Relaxed surfaces of ZnSnAl3N5 (I-4)

Miller indices refer to the conventional cell with roughly a = 10.1 Å, c = 9.1 Å. A slab's termination, or an adsorbate's site, needn't be the most stable one. Unless it was free, the lattice is the bulk crystal's, which may come from another functional.

A (310) slab (48 Al, 80 N, 16 Sn and 16 Zn atoms), relaxed in r2SCAN with the first 80 atoms held:
160
Lattice="9.0554 0 0 -4.5277 15.9778 0 0 0 25.7446" pbc="T T F"
N 4.508 0.088 10.336
N 9.01 0.008 10.429
Al 3.409 1.596 10.434
Al 7.899 1.588 10.446
N 0.02 3.042 10.402
N 4.573 3.135 10.482
Sn -1.136 4.738 10.512
Sn 3.392 4.848 10.467
N 0.045 6.451 10.497
Al -1.118 7.991 10.545
Al 3.371 7.999 10.533
N 4.483 9.579 10.55
Zn -1.144 11.248 10.49
Al 3.42 11.204 10.485
N 0 12.782 10.49
N 4.528 12.782 10.49
Zn -1.144 14.317 10.49
Al 3.42 14.361 10.494
N 4.548 6.545 10.577
N -0.02 9.499 10.644
N 6.776 1.711 11.961
N 2.28 11.058 11.974
Zn 1.144 12.782 12.024
Sn 1.136 15.956 12.032
Sn 1.136 0.022 12.142
N 2.472 1.582 12.059
Al 5.636 3.2 12.107
N 6.584 4.821 12.071
Al 1.157 6.435 12.078
Al 5.646 6.446 12.085
N -2.264 7.989 12.087
N 2.264 7.989 12.087
Al 1.157 9.543 12.097
Al 5.646 9.531 12.089
N -2.472 11.157 12.103
Al -3.42 12.778 12.068
N 2.472 14.396 12.115
Zn 1.144 3.196 12.15
N 2.28 4.92 12.201
N -2.28 14.266 12.213
N -0.02 6.479 13.531
N 4.483 6.399 13.625
Al -1.118 7.987 13.63
Al 3.371 7.979 13.641
N 4.548 9.433 13.597
Al 3.42 1.617 13.681
Zn 7.912 1.661 13.685
N 0 3.196 13.685
N 4.528 3.196 13.685
Zn -1.144 4.73 13.685
Al 3.42 4.774 13.689
N 0.045 9.526 13.677
Sn 3.392 11.13 13.707
Sn -1.136 11.239 13.663
N 4.573 12.843 13.693
Al -1.157 14.39 13.729
Al 3.409 14.382 13.74
N -0.045 15.97 13.745
N 0.02 12.936 13.773
N 4.508 15.89 13.839
N 2.28 1.472 15.169
Zn 1.144 3.196 15.22
Sn 1.136 6.369 15.228
N 2.248 8.103 15.157
N 6.584 1.57 15.299
Al 5.636 3.191 15.264
N 2.472 4.809 15.311
Sn 5.663 6.413 15.338
N -2.056 7.973 15.255
Al 1.108 9.591 15.302
Zn 5.671 9.587 15.346
N 2.056 11.212 15.267
Al -3.371 12.826 15.273
Al 1.118 12.838 15.281
N -2.264 14.38 15.283
N 2.264 14.38 15.283
Al -3.371 15.934 15.292
Al 1.118 15.922 15.285
N 6.776 4.68 15.409
N -2.248 11.311 15.397
N 4.408 9.674 7.149
N 0.008 12.643 7.115
N 4.405 6.346 7.232
Sn 3.384 14.477 7.178
N -0.182 9.568 7.344
N 4.527 0.042 7.369
N 0.007 0.181 7.351
N 4.52 3.03 7.394
N -0.05 3.229 7.38
Zn 3.628 4.682 7.376
N -0.088 6.377 7.439
Zn 3.575 7.973 7.355
N 4.482 12.778 7.354
Al -0.918 4.784 7.535
Al -0.961 11.19 7.527
Al 3.596 11.23 7.468
Sn -0.981 14.302 7.465
Al 3.576 1.572 7.584
Al 8.115 1.697 7.563
Al -0.928 7.933 7.575
N -2.33 11.329 8.747
Al 1.1 0.049 8.846
Al 5.663 3.144 8.806
Al 1.129 3.158 8.825
N 6.756 4.684 8.775
Al 1.146 6.361 8.827
Zn 5.619 6.365 8.763
Sn 5.635 9.578 8.778
Al 5.698 0.038 8.858
N 2.236 1.583 8.9
N 6.789 1.596 8.872
N 2.107 4.761 8.873
N -2.157 7.978 8.94
Sn 1.155 9.576 8.916
N 2.403 11.193 8.879
Al -3.467 12.831 8.861
Zn 1.171 12.827 8.949
N -2.482 14.416 8.854
N 2.28 7.86 8.979
N 2.273 14.515 8.99
N -0.009 9.589 16.849
N -0.05 12.782 16.818
N 4.494 12.859 16.763
Al -1.125 14.342 16.841
N 0.017 15.814 16.83
Sn 3.433 1.555 16.905
Sn 7.847 1.623 16.948
N 4.545 3.283 16.91
N -0.067 6.345 16.931
Al -1.091 7.991 16.931
N 4.507 9.598 16.946
Zn 3.363 11.117 16.949
Al -1.094 11.154 16.902
Al 3.382 14.352 16.858
N 4.54 15.899 16.884
N -0.052 3.292 16.996
Al -1.172 4.798 16.967
Al 3.408 4.839 16.97
N 4.512 6.336 17.073
Zn 3.378 8.038 17.116
Al 1.298 3.249 18.212
Al -3.231 15.972 18.228
Al 5.842 3.284 18.293
Al 1.279 6.344 18.271
Al 5.921 6.401 18.304
Al 1.253 9.48 18.262
Zn 5.905 9.496 18.257
Sn -3.227 12.72 18.319
N 2.046 1.61 18.441
N 2.18 4.78 18.356
N 6.734 4.807 18.44
N -2.17 7.877 18.383
N -2.242 14.483 18.375
Zn 1.362 15.932 18.374
N -2.07 11.148 18.514
Sn 1.276 12.725 18.471
N 2.436 14.35 18.459
N 6.613 1.696 18.59
N 1.978 7.915 18.573
N 2.171 10.995 18.65

A (100) slab (36 Al, 60 N, 12 Sn and 12 Zn atoms), relaxed in r2SCAN with the first 76 atoms held:
120
Lattice="9.0554 0 0 0 10.1053 0 0 0 32.457" pbc="T T F"
Al 1.118 1.463 11.665
Al 5.684 1.471 11.676
Zn 3.384 6.509 11.661
Al 7.947 6.549 11.679
N 6.807 2.948 12.039
N 9.01 8.111 12.132
N 4.508 8.216 12.068
N 2.056 3 12.193
Zn 5.671 4.567 12.632
Al 3.409 9.616 12.639
Al 7.899 9.605 12.647
Al 1.108 4.55 12.672
N 0.02 0.892 13.065
N 4.573 0.956 13.17
N 7 6.069 13.228
N 2.248 5.915 13.281
Sn 5.663 7.575 13.643
Sn 7.92 2.467 13.706
Sn 3.392 2.585 13.699
Sn 1.136 7.583 13.761
N 6.776 9.242 14.124
N 0.045 4.097 14.234
N 2.472 9.089 14.176
N 4.548 4.16 14.339
Al 5.636 0.503 14.732
Zn 1.144 0.485 14.773
Al 7.937 5.542 14.766
Al 3.371 5.553 14.757
N 6.584 2.052 15.212
N 9.035 6.942 15.336
N 4.483 7.047 15.273
N 2.28 2.105 15.366
Al 1.157 3.581 15.728
Al 5.646 3.59 15.739
Al 3.42 8.609 15.725
Zn 7.912 8.649 15.743
N 0 0 16.229
N 4.528 0 16.229
N 2.264 5.053 16.229
N 6.792 5.053 16.229
Al 3.42 1.496 16.732
Zn 7.912 1.456 16.714
Al 1.157 6.524 16.729
Al 5.646 6.515 16.718
N 9.035 3.163 17.121
N 2.28 8 17.091
N 4.483 3.058 17.184
N 6.584 8.053 17.245
Al 3.371 4.552 17.7
Al 7.937 4.563 17.691
Zn 1.144 9.62 17.684
Al 5.636 9.602 17.725
N 4.548 5.945 18.118
N 0.045 6.008 18.223
N 6.776 0.863 18.333
N 2.472 1.017 18.281
Sn 1.136 2.523 18.696
Sn 5.663 2.53 18.814
Sn 3.392 7.52 18.758
Sn 7.92 7.638 18.751
N 7 4.036 19.229
N 2.248 4.19 19.176
N 4.573 9.149 19.287
N 0.02 9.213 19.392
Al 3.409 0.49 19.818
Al 7.899 0.501 19.81
Zn 5.671 5.538 19.825
Al 1.108 5.556 19.785
N 9.01 1.995 20.325
N 2.056 7.105 20.264
N 4.508 1.889 20.389
N 6.807 7.157 20.418
Zn 3.384 3.597 20.796
Al 7.947 3.556 20.778
Al 1.118 8.643 20.792
Al 5.684 8.634 20.781
N 6.581 7.948 7.174
Al 5.804 9.393 7.893
N 6.833 0.789 8.161
Sn 7.874 7.685 8.587
Sn 6.005 2.466 8.802
N 7.007 4.107 9.165
N 0.105 9.121 9.235
N 4.545 9.149 9.184
Al 8.05 0.536 9.634
Al 3.568 0.336 9.881
Zn 5.858 5.474 9.879
N 4.463 1.916 10.183
N 9.047 1.933 10.284
N 6.823 7.145 10.32
Al 8.139 3.543 10.628
Al 5.659 8.617 10.615
Zn 3.443 3.49 10.829
Al 0.95 8.877 10.762
N 4.409 5.082 11.036
N 2.287 10.084 11.197
N 6.788 10.083 11.161
N 8.99 5.053 11.342
N 8.99 5.052 21.115
N 2.287 0.021 21.26
N 6.788 0.023 21.296
N 4.409 5.023 21.421
Zn 3.443 6.615 21.628
Al 0.95 1.228 21.695
Al 5.659 1.489 21.842
Al 8.139 6.562 21.829
N 6.823 2.96 22.137
N 9.047 8.172 22.173
N 4.463 8.189 22.274
Zn 5.858 4.631 22.578
Al 3.568 9.769 22.576
Al 8.05 9.569 22.823
N 0.105 0.984 23.222
N 4.545 0.956 23.273
N 7.007 5.998 23.292
Sn 6.005 7.639 23.655
Sn 7.874 2.421 23.87
N 6.833 9.316 24.296
Al 5.804 0.712 24.564
N 6.581 2.157 25.283

A (101) slab (24 Al, 40 N, 8 Sn and 8 Zn atoms), relaxed in r2SCAN with the first 31 atoms held:
80
Lattice="8.4592 0 0 -2.4234 8.1046 0 0 0 27.7809" pbc="T T F"
N -0.485 1.629 11.526
Al 0.598 6.482 11.514
N -1.189 7.185 11.687
Al 2.455 3.847 11.808
N 0.756 4.661 11.957
Al 4.27 1.296 12.194
N 2.466 1.977 12.292
Sn 3.607 6.69 12.53
N 1.745 7.56 12.54
Al 5.432 4.078 12.847
N 3.667 4.681 12.963
Al 7.243 1.516 13.25
N 5.464 2.231 13.373
Al -1.79 7.006 13.511
N 4.897 7.761 13.762
Zn 0.043 4.453 13.884
N 6.537 5.172 13.897
Sn 1.809 1.807 14.259
N -0.133 2.455 14.449
Zn 1.202 7.22 14.532
N -0.728 7.918 14.766
Zn 3.006 4.666 14.939
N 1.234 5.381 15.059
Al 4.911 2.032 15.203
N 3.176 2.667 15.531
N 5.004 0.218 15.64
Al 4.291 7.569 15.587
Sn 6.105 4.977 15.897
N 4.227 5.776 16.181
Al -0.585 2.27 16.255
N 6.079 2.964 16.424
Sn 5.301 5.287 7.223
Zn 3.629 7.816 7.472
N 3.385 5.975 7.657
Zn 7.027 2.724 7.971
N 7.323 0.895 8.127
N 5.3 3.461 8.089
Zn 0.54 0.118 8.431
N -1.701 6.291 8.726
N 0.149 3.817 8.845
Al -0.015 5.648 8.777
Sn 3.792 0.541 8.852
Al 1.793 3.048 9.098
N 1.821 1.264 9.427
Al 3.012 5.862 9.457
N 1.239 6.584 9.712
Al 4.806 3.335 9.833
N 3.027 4.032 10.014
Zn 6.673 0.7 10.117
N 4.846 1.558 10.427
Al 6.054 6.202 10.499
N 4.277 6.792 10.561
Sn -0.595 3.555 10.875
N 5.975 4.347 11.027
Al 1.267 0.932 11.224
Al -1.224 7.84 16.617
N 7.891 0.433 16.715
Zn 0.692 5.153 16.924
N -1.135 6.043 17.142
Al 2.465 2.583 17.267
N 0.682 3.174 17.344
Sn 1.896 8.093 17.602
N 2.402 0.726 17.709
Al 3.73 5.464 17.984
N 2.009 6.149 18.228
Al 5.502 2.894 18.307
N 3.718 3.584 18.358
Al 7.348 0.202 18.624
N 5.667 1.081 18.653
N 4.996 6.47 18.864
Al 6.702 5.767 19.029
N 6.641 3.941 19.284
Sn -0.025 3.051 19.434
Al 1.89 0.414 19.627
N 0.149 1.064 19.661
Al 1.093 5.827 19.79
N -0.439 6.712 19.908
Al 2.944 3.231 20.008
N 1.447 4.161 20.383
N 3.149 1.507 20.463

A (111) slab (48 Al, 80 N, 16 Sn and 16 Zn atoms), relaxed in r2SCAN with the first 62 atoms held:
160
Lattice="13.5689 0 0 6.0432 12.1489 0 0 0 26.0243" pbc="T T F"
N 3.081 5.247 10.906
Al 9.436 3.267 11
Al 5.64 9.336 11.022
N 12.918 11.375 11.016
N 9.037 1.395 11.169
N 5.274 7.47 11.169
Al 11.661 5.561 11.334
N 7.462 9.655 11.299
Zn 7.909 11.69 11.325
N 11.289 3.655 11.377
Al 4.138 1.737 11.563
Zn 13.89 7.797 11.553
Sn 16.206 9.993 11.833
N 9.873 12.053 11.849
Sn 6.405 4.014 11.903
N 13.448 5.777 11.873
N 6.01 1.974 12.023
N 15.912 7.967 12.031
N 8.418 4.353 12.142
Al 8.694 6.211 12.148
Zn 12.463 0.122 12.203
N 18.189 10.235 12.337
Zn 14.712 2.323 12.402
Al 10.912 8.423 12.437
N 0.741 0.459 12.572
N 10.547 6.534 12.572
N 3.148 2.812 12.744
Al 3.381 4.673 12.724
Al 13.17 10.721 12.749
N 12.69 8.894 12.827
Al 5.63 6.883 12.95
Al 9.361 0.787 12.963
N 5.156 5.083 13.138
Sn 7.864 9.126 13.245
N 15.024 11.055 13.176
Sn 11.715 3.002 13.306
N 7.48 7.102 13.275
N 11.132 1.043 13.528
Al 13.967 5.259 13.6
Al 10.223 11.343 13.566
N 9.866 9.45 13.711
Al 6.381 1.39 13.827
N 13.659 3.429 13.82
Al 16.221 7.469 13.805
N 15.821 5.598 13.974
N 12.058 11.672 13.974
N 8.204 1.708 14.103
Zn 8.65 3.744 14.129
Al 4.877 9.764 14.139
N 4.505 7.857 14.182
Al 10.922 5.94 14.368
Zn 7.106 12 14.358
Sn 3.378 2.046 14.638
N 10.615 4.107 14.654
Sn 13.189 8.216 14.708
N 6.663 9.98 14.678
N 3.084 0.021 14.836
N 12.795 6.177 14.828
N 15.203 8.556 14.946
Zn 5.678 4.325 15.007
Al 15.478 10.414 14.953
N 5.362 2.288 15.141
Sn 4.183 6.753 7.258
N 11.984 0.797 7.505
Al 13.112 2.298 7.461
N 14.87 2.65 7.512
Al 15.49 4.343 7.606
N 3.606 4.806 7.904
N 10.575 1.068 8.041
Al 10.293 2.843 8.227
N 6.046 7.113 8.191
N 12.012 3.479 8.324
Al 6.548 8.802 8.262
N 14.257 5.515 8.422
Al 12.469 5.207 8.518
N 8.217 9.39 8.466
Al 8.708 11.099 8.517
Sn 9.303 5.916 8.642
N 10.404 11.684 8.636
Zn 14.777 7.415 8.718
Al 4.929 1.251 8.821
Zn 7.149 3.389 9.023
N 16.65 7.786 9.014
Al 17.02 9.526 9.013
Sn 19.112 11.977 9.041
N 6.657 1.556 9.057
N 5.248 9.914 9.136
N 1.502 0.164 9.229
Al 1.886 1.991 9.211
N 9.084 3.766 9.188
Al 4.144 4.238 9.553
N 11.342 6.099 9.57
Zn 11.721 8.011 9.626
N 13.529 8.496 9.611
N 3.708 2.347 9.739
Zn 14.013 10.3 9.797
Al 10.211 0.499 9.865
Al 6.381 6.493 9.892
N 15.968 10.767 9.86
N 5.926 4.659 9.977
Al 8.614 8.673 10.164
Al 12.421 2.648 10.253
N 8.244 6.812 10.34
N 11.96 0.856 10.427
N 14.259 2.89 10.43
Sn 14.689 4.887 10.498
Sn 10.97 10.959 10.48
Al 7.183 1.068 10.744
Al 17.036 7.117 10.749
N 10.401 8.995 10.697
Al 11.691 0.467 15.236
Zn 7.888 6.587 15.265
N 17.301 10.772 15.303
N 7.501 4.684 15.476
N 9.897 7.011 15.538
N 13.448 0.954 15.637
Al 13.945 2.75 15.551
Al 10.105 8.896 15.58
Al 2.521 5.024 15.812
Al 12.36 11.078 15.824
N 11.934 9.249 15.945
N 2.196 3.153 15.954
Sn 8.596 1.164 16.094
N 14.255 11.269 16.094
Sn 4.933 7.37 16.235
N 4.329 5.377 16.289
Al 10.978 3.425 16.405
N 10.608 1.564 16.467
N 6.89 7.641 16.533
Al 7.212 9.472 16.504
N 8.998 9.86 16.633
Al 13.194 5.618 16.664
Al 9.448 11.649 16.721
N 12.81 3.766 16.753
N 11.25 12.041 16.874
Al 5.614 1.657 17.028
N 14.982 5.979 16.965
Zn 15.402 7.963 17.011
Zn 8.049 3.842 17.124
Al 17.72 10.221 17.236
N 17.235 8.456 17.323
N 7.378 2.075 17.402
Sn 10.276 6.162 17.385
Al 5.018 4.291 17.496
N 5.96 10.437 17.473
Sn 0.44 0.205 17.625
N 9.847 4.25 17.644
N 2.376 0.669 17.732
Zn 12.51 8.399 17.69
Al 2.678 2.471 17.852
N 12.146 6.549 17.914
Zn 14.969 10.69 17.91
N 4.499 2.748 18.048
Al 11.143 0.875 18.132
N 14.151 9.084 18.097
N 16.647 11.357 18.258
Al 13.402 3.048 18.368
N 12.719 1.441 18.73
N 15.057 3.513 18.84
Sn 15.426 5.514 19.036
